Relaxed crystal structures

BeB10C4 (C2), relaxed in r2SCAN:
{"group": "C2", "cell": {"a": 9.659, "b": 5.507, "c": 5.2, "beta": 130.11}, "sites": [["Be", "2b", 0, 0.5, 0.5], ["C", "4c", 0.373, -0.0849, 0.1159], ["C", "4c", 0.1639, 0.073, 0.333], ["B", "4c", 0.0092, -0.0834, 0.3436], ["B", "4c", 0.1755, 0.7534, 0.3557], ["B", "4c", 0.2001, -0.085, 0.0798], ["B", "4c", 0.9397, 0.1761, 0.08], ["B", "4c", 0.9361, 0.6567, 0.0638]]}

ScAl2BC3 (P63/mmc), relaxed in r2SCAN:
{"group": "P6_3/mmc", "cell": {"a": 3.621, "c": 15.489}, "sites": [["Sc", "2b", 0, 0, 0.25], ["Al", "4f", "1/3", "2/3", 0.1226], ["B", "2a", 0, 0, 0], ["C", "2c", "1/3", "2/3", 0.25], ["C", "4e", 0, 0, 0.0932]]}

GeSi6C7 (Cmc21), relaxed in r2SCAN:
{"group": "Cmc2_1", "cell": {"a": 3.096, "b": 37.538, "c": 5.086}, "sites": [["Ge", "4a", 0, 0.0245, 0.997], ["C", "4a", 0, 0.0256, 0.382], ["Si", "4a", 0, 0.5493, 0.4962], ["C", "4a", 0, 0.55, 0.8645], ["Si", "4a", 0, 0.5968, -0.0069], ["C", "4a", 0, 0.5965, 0.3676], ["Si", "4a", 0, 0.1201, 0.4925], ["C", "4a", 0, 0.1202, 0.8679], ["Si", "4a", 0, 0.1674, -0.0076], ["C", "4a", 0, 0.1674, 0.3678], ["Si", "4a", 0, 0.6909, 0.4925], ["C", "4a", 0, 0.6909, 0.8678], ["Si", "4a", 0, 0.7382, -0.0076], ["C", "4a", 0, 0.7383, 0.3678]]}

GeSi7C8 (Pm), relaxed in r2SCAN:
{"group": "Pm", "cell": {"a": 5.081, "b": 3.093, "c": 10.716, "beta": 89.98}, "sites": [["Ge", "1a", 0, 0, 0.0859], ["C", "1a", 0.3878, 0, 0.0854], ["Si", "1b", 0.5001, 0.5, 0.1707], ["C", "1b", 0.869, 0.5, 0.1756], ["Si", "1b", -0.0027, 0.5, 0.3386], ["C", "1b", 0.3718, 0.5, 0.3366], ["Si", "1a", 0.4968, 0, 0.4196], ["C", "1a", 0.8721, 0, 0.4203], ["Si", "1a", -0.0038, 0, 0.5856], ["C", "1a", 0.3717, 0, 0.5858], ["Si", "1b", 0.4964, 0.5, 0.6687], ["C", "1b", 0.8717, 0.5, 0.6675], ["Si", "1b", -0.0032, 0.5, 0.8327], ["C", "1b", 0.3714, 0.5, 0.8351], ["Si", "1a", 0.4981, 0, 0.9173], ["C", "1a", 0.8705, 0, 0.9128]]}

GeSi9C10 (Cm), relaxed in r2SCAN:
{"group": "Cm", "cell": {"a": 26.758, "b": 3.09, "c": 5.075, "beta": 89.98}, "sites": [["Ge", "2a", 0.0344, 0, 0.003], ["C", "2a", 0.0342, 0, 0.3909], ["Si", "2a", 0.5684, 0, 0.5031], ["C", "2a", 0.5704, 0, 0.8721], ["Si", "2a", 0.6357, 0, 0.0004], ["C", "2a", 0.6348, 0, 0.375], ["Si", "2a", 0.168, 0, 0.4999], ["C", "2a", 0.1685, 0, 0.8753], ["Si", "2a", 0.2347, 0, -0.0006], ["C", "2a", 0.2345, 0, 0.375], ["Si", "2a", 0.7677, 0, 0.4995], ["C", "2a", 0.7676, 0, 0.875], ["Si", "2a", 0.8339, 0, -0.0009], ["C", "2a", 0.8342, 0, 0.3747], ["Si", "2a", 0.3673, 0, 0.4993], ["C", "2a", 0.3668, 0, 0.8747], ["Si", "2a", 0.4329, 0, -0.0002], ["C", "2a", 0.434, 0, 0.3744], ["Si", "2a", 0.9669, 0, 0.5011], ["C", "2a", 0.965, 0, 0.8736]]}
